Relaxed surfaces of GePdO4 (I41md)

Miller indices refer to the conventional cell with roughly a = 6.3 Å, c = 6.0 Å. A slab's termination, or an adsorbate's site, needn't be the most stable one. Unless it was free, the lattice is the bulk crystal's, which may come from another functional.

A (100) slab (8 Ge, 32 O and 8 Pd atoms), relaxed in r2SCAN:
48
Lattice="5.9939 0 0 0 6.3129 0 0 0 26.2096" pbc="T T F"
O 1.426 0 7.123
O 4.531 0 7.117
Ge 5.964 0 8.24
O 0.116 1.966 8.244
O 2.905 1.983 8.181
O 0.116 4.347 8.244
O 2.905 4.33 8.181
Pd 2.974 0 8.315
Pd 4.517 3.156 8.34
Ge 1.501 3.156 8.543
O 1.393 0 9.544
O 4.581 0 9.569
O 1.588 3.156 10.344
O 4.433 3.156 10.318
Ge 4.476 0 11.439
Pd 1.5 0 11.488
O 3.067 1.238 11.499
O 5.931 1.198 11.53
Pd 0.002 3.156 11.543
O 3.067 5.075 11.499
O 5.931 5.115 11.53
Ge 2.987 3.156 11.591
O 4.444 3.156 12.731
O 1.566 3.156 12.792
O 4.563 0 13.417
O 1.447 0 13.478
Ge 5.984 0 14.619
Pd 2.999 0 14.666
O 0.071 1.918 14.711
O 2.934 1.958 14.68
Pd 4.497 3.156 14.722
O 0.071 4.395 14.711
O 2.934 4.354 14.68
Ge 1.479 3.156 14.771
O 1.437 0 15.892
O 4.585 0 15.866
O 1.585 3.156 16.641
O 4.39 3.156 16.666
Ge 4.498 0 17.667
Pd 1.52 0 17.869
Pd 5.971 3.156 17.894
O 3.112 1.19 17.966
O 5.902 1.174 18.029
Ge 2.967 3.156 17.97
O 3.112 5.122 17.966
O 5.902 5.139 18.029
O 1.534 3.156 19.093
O 4.423 3.156 19.086

A (110) slab (6 Ge, 24 O and 6 Pd atoms), relaxed in r2SCAN:
36
Lattice="5.3766 0 0 -2.0356 4.9764 0 0 0 27.1794" pbc="T T F"
O 4.107 0.746 7.102
O 0.471 3.382 7.084
Pd 4.357 2.477 7.99
Ge 0.775 4.897 8.056
O -0.954 4.383 8.675
O 2.648 1.683 8.78
O 1.728 4.157 9.436
O 0.045 1.859 9.491
Pd 0.023 0 10.208
Ge 1.742 2.468 10.227
O 1.648 0.772 11.002
O 3.283 3.151 11.037
O 4.334 0.775 11.697
O 0.589 3.133 11.654
Ge -0.971 2.481 12.469
Pd 0.674 4.956 12.474
O 2.819 1.797 13.247
O -0.957 4.156 13.292
O 0.061 1.667 13.887
O 1.801 4.285 13.933
Pd 1.692 2.468 14.706
Ge -1.989 4.969 14.71
O 1.607 0.645 15.525
O 3.316 3.264 15.482
O 4.301 0.663 16.143
O 0.63 3.26 16.178
Pd -0.995 2.488 16.971
Ge 0.724 4.956 16.953
O 2.746 1.669 17.743
O -0.973 4.347 17.688
O 1.63 4.171 18.399
O 0.064 1.895 18.505
Ge 1.793 2.409 19.124
Pd 3.34 4.965 19.189
O 1.489 0.894 20.095
O 3.089 3.234 20.078

A (310) slab (12 Ge, 48 O and 12 Pd atoms), relaxed in r2SCAN with the first 32 atoms held:
72
Lattice="5.9939 0 0 -2.9969 9.9816 0 0 0 26.8158" pbc="T T F"
O 2.932 6.125 11.143
O 0.072 6.158 11.133
O 1.434 1.618 11.385
O 4.568 1.607 11.353
Pd -1.494 4.991 11.522
Ge 1.479 4.991 11.522
O -1.426 8.374 11.69
O 1.434 8.363 11.658
O 0.072 3.824 11.911
O 2.932 3.856 11.9
Ge -0.02 1.996 12.52
Pd 3.001 1.996 12.52
O 2.932 0.136 13.14
O 0.072 0.169 13.129
O 1.571 5.6 13.349
O -1.563 5.611 13.382
Ge -1.518 8.983 13.518
Pd 1.503 8.983 13.518
O 1.434 2.374 13.654
O 4.568 2.385 13.687
O -0.065 7.849 13.896
O 3.069 7.816 13.907
Pd 0.004 5.989 14.516
Ge 2.977 5.989 14.516
O -0.065 4.129 15.136
O 3.069 4.161 15.125
O -1.426 9.593 15.345
O 1.434 9.603 15.378
Pd 1.503 2.994 15.514
Ge 4.476 2.994 15.514
O -1.563 6.367 15.651
O 1.571 6.378 15.683
O -0.077 8.017 6.996
O 3.084 8.051 7.026
O 1.536 3.604 7.371
O 4.431 3.551 7.394
Pd 1.516 6.975 7.521
Ge -1.497 7.076 7.628
O -0.099 5.788 7.784
O 3.127 5.798 7.837
Ge 2.974 4.002 8.433
Pd -0.009 3.974 8.508
O -0.072 2.015 8.968
O 3.11 2.039 8.983
O 1.432 7.5 9.38
O -1.413 7.603 9.388
Pd 1.52 0.957 9.483
Ge 4.493 1.032 9.652
O 4.407 4.31 9.692
O 1.586 4.358 9.711
O 2.892 9.778 9.713
O 0.122 9.763 9.826
Ge -0.011 7.977 10.549
Pd 2.989 7.977 10.512
O -0.06 1.837 15.829
O 3.068 1.855 15.902
Pd -0.002 0.018 16.541
Ge 2.972 0.061 16.579
O 4.614 3.628 17.318
O 0.117 8.192 17.288
O 1.393 3.561 17.373
Ge 1.498 6.987 17.37
O 2.911 8.169 17.367
Pd -1.48 7.024 17.598
O 1.547 0.398 17.677
O 4.429 0.423 17.656
O 0.137 5.938 18.055
O 2.891 5.943 18.153
Pd 3.002 4.012 18.498
Ge -0.008 4.145 18.524
O 1.415 4.105 19.656
O 4.575 4.231 19.651

A (321) slab (14 Ge, 56 O and 14 Pd atoms), relaxed in r2SCAN with the first 32 atoms held:
84
Lattice="5.3766 0 0 -2.4008 13.2175 0 0 0 26.4215" pbc="T T F"
Pd 3.704 0.67 11.045
O 4.205 4.133 11.249
O -1.866 10.586 11.331
Pd -1.02 6.107 11.465
O -0.097 1.737 11.56
O -0.849 8.062 11.662
Ge -0.354 11.564 11.878
O 2.591 1.919 12.069
O 1.743 8.142 12.182
Ge 2.699 3.784 12.298
O 1.152 12.5 12.466
O 2.761 5.633 12.559
Pd 3.339 9.203 12.725
O -1.536 12.667 12.93
O 0.169 5.902 13.011
Pd 1.015 1.424 13.145
O -0.462 10.27 13.241
O 1.187 3.378 13.343
Ge 1.682 6.88 13.559
O 2.226 10.453 13.75
O 3.779 3.458 13.863
Ge 2.334 12.318 13.979
O 3.188 7.817 14.147
O 4.797 0.95 14.24
Pd -0.002 4.519 14.406
O 0.499 7.983 14.61
O 2.205 1.218 14.692
Pd 0.65 9.957 14.826
O 1.573 5.586 14.921
O 0.822 11.911 15.023
Ge 3.717 2.196 15.239
O 4.262 5.769 15.43
O 3.459 8.918 7.244
O 2.313 0.35 7.843
O 1.915 6.656 7.875
Pd -0.363 9.933 7.864
O 2.642 4.139 8.11
O 1.271 10.773 8.07
Pd 2.505 2.297 8.198
Ge 3.167 7.737 8.549
O -1.614 11.342 8.509
O 0.073 4.308 8.824
Ge -1.304 13.118 9.047
O 0.807 1.76 9.094
O -0.408 8.375 9.058
Pd 1.705 5.287 9.291
O 3.869 2.011 9.607
O 2.203 8.809 9.681
Pd 2.267 10.789 9.712
O 3.34 6.348 9.8
O 2.4 12.766 9.804
Ge -0.016 3.112 10.192
O 0.623 6.562 10.436
O -0.312 12.831 10.531
Ge 0.666 8.429 10.659
O 1.562 3.901 10.774
O 0.674 10.313 10.82
O -1.941 11.992 15.539
Ge -1.052 7.651 15.636
O -0.16 3.116 15.809
O -0.981 9.496 15.837
Pd -0.347 13.049 16.088
O 2.584 3.258 16.427
O 1.778 9.839 16.422
O 3.719 0.84 16.59
Pd 2.746 5.299 16.591
O 2.765 7.264 16.67
Ge 3.402 10.625 16.916
O -0.005 7.442 17.138
O 1.099 1.077 17.25
Ge 0.928 2.943 17.25
O -0.432 11.609 17.439
O 1.134 4.748 17.67
Pd 1.609 8.468 17.858
O 2.435 11.83 17.976
Pd 4.8 0.594 18.198
O 3.87 5.247 18.266
Ge 0.032 6.085 18.28
O 3.26 9.411 18.301
O -0.268 2.524 18.533
Ge 0.853 11.434 18.697
O 0.656 9.762 19.1
O 1.199 6.997 19.241
O 0.897 13.091 19.373

A (321) slab (14 Ge, 56 O and 14 Pd atoms), relaxed in r2SCAN with the first 32 atoms held:
84
Lattice="5.3766 0 0 -2.4008 13.2175 0 0 0 26.4215" pbc="T T F"
Pd 3.704 0.67 11.045
O 4.205 4.133 11.249
O -1.866 10.586 11.331
Pd -1.02 6.107 11.465
O -0.097 1.737 11.56
O -0.849 8.062 11.662
Ge -0.354 11.564 11.878
O 2.591 1.919 12.069
O 1.743 8.142 12.182
Ge 2.699 3.784 12.298
O 1.152 12.5 12.466
O 2.761 5.633 12.559
Pd 3.339 9.203 12.725
O -1.536 12.667 12.93
O 0.169 5.902 13.011
Pd 1.015 1.424 13.145
O -0.462 10.27 13.241
O 1.187 3.378 13.343
Ge 1.682 6.88 13.559
O 2.226 10.453 13.75
O 3.779 3.458 13.863
Ge 2.334 12.318 13.979
O 3.188 7.817 14.147
O 4.797 0.95 14.24
Pd -0.002 4.519 14.406
O 0.499 7.983 14.61
O 2.205 1.218 14.692
Pd 0.65 9.957 14.826
O 1.573 5.586 14.921
O 0.822 11.911 15.023
Ge 3.717 2.196 15.239
O 4.262 5.769 15.43
O 3.483 8.881 7.217
O 2.306 0.356 7.828
Pd -0.384 9.925 7.844
O 1.927 6.65 7.878
O 2.656 4.132 8.121
O 1.214 10.846 8.098
Pd 2.511 2.286 8.192
O -1.631 11.368 8.496
Ge 3.182 7.729 8.56
O 0.073 4.308 8.827
Ge -1.309 13.118 9.045
O 0.809 1.758 9.094
O -0.407 8.36 9.062
Pd 1.708 5.281 9.292
O 3.874 2.012 9.608
O 2.195 8.816 9.657
Pd 2.257 10.796 9.71
O 3.339 6.343 9.807
O 2.398 12.77 9.819
Ge -0.016 3.109 10.192
O 0.632 6.554 10.447
O -0.31 12.829 10.526
Ge 0.663 8.425 10.65
O 1.563 3.898 10.774
O 0.676 10.309 10.826
O -1.94 11.992 15.537
Ge -1.053 7.651 15.633
O -0.16 3.117 15.81
O -0.981 9.496 15.838
Pd -0.346 13.05 16.088
O 2.583 3.26 16.426
O 1.779 9.837 16.421
O 3.718 0.843 16.591
Pd 2.745 5.3 16.59
O 2.765 7.264 16.671
Ge 3.402 10.628 16.914
O -0.005 7.444 17.139
Ge 0.927 2.942 17.249
O 1.101 1.078 17.252
O -0.434 11.609 17.441
O 1.134 4.748 17.67
Pd 1.61 8.469 17.857
O 2.432 11.829 17.972
Pd 4.803 0.594 18.202
O 3.87 5.249 18.266
Ge 0.032 6.084 18.279
O 3.261 9.407 18.299
O -0.268 2.523 18.534
Ge 0.851 11.436 18.697
O 0.656 9.76 19.096
O 1.2 6.997 19.24
O 0.898 13.088 19.378
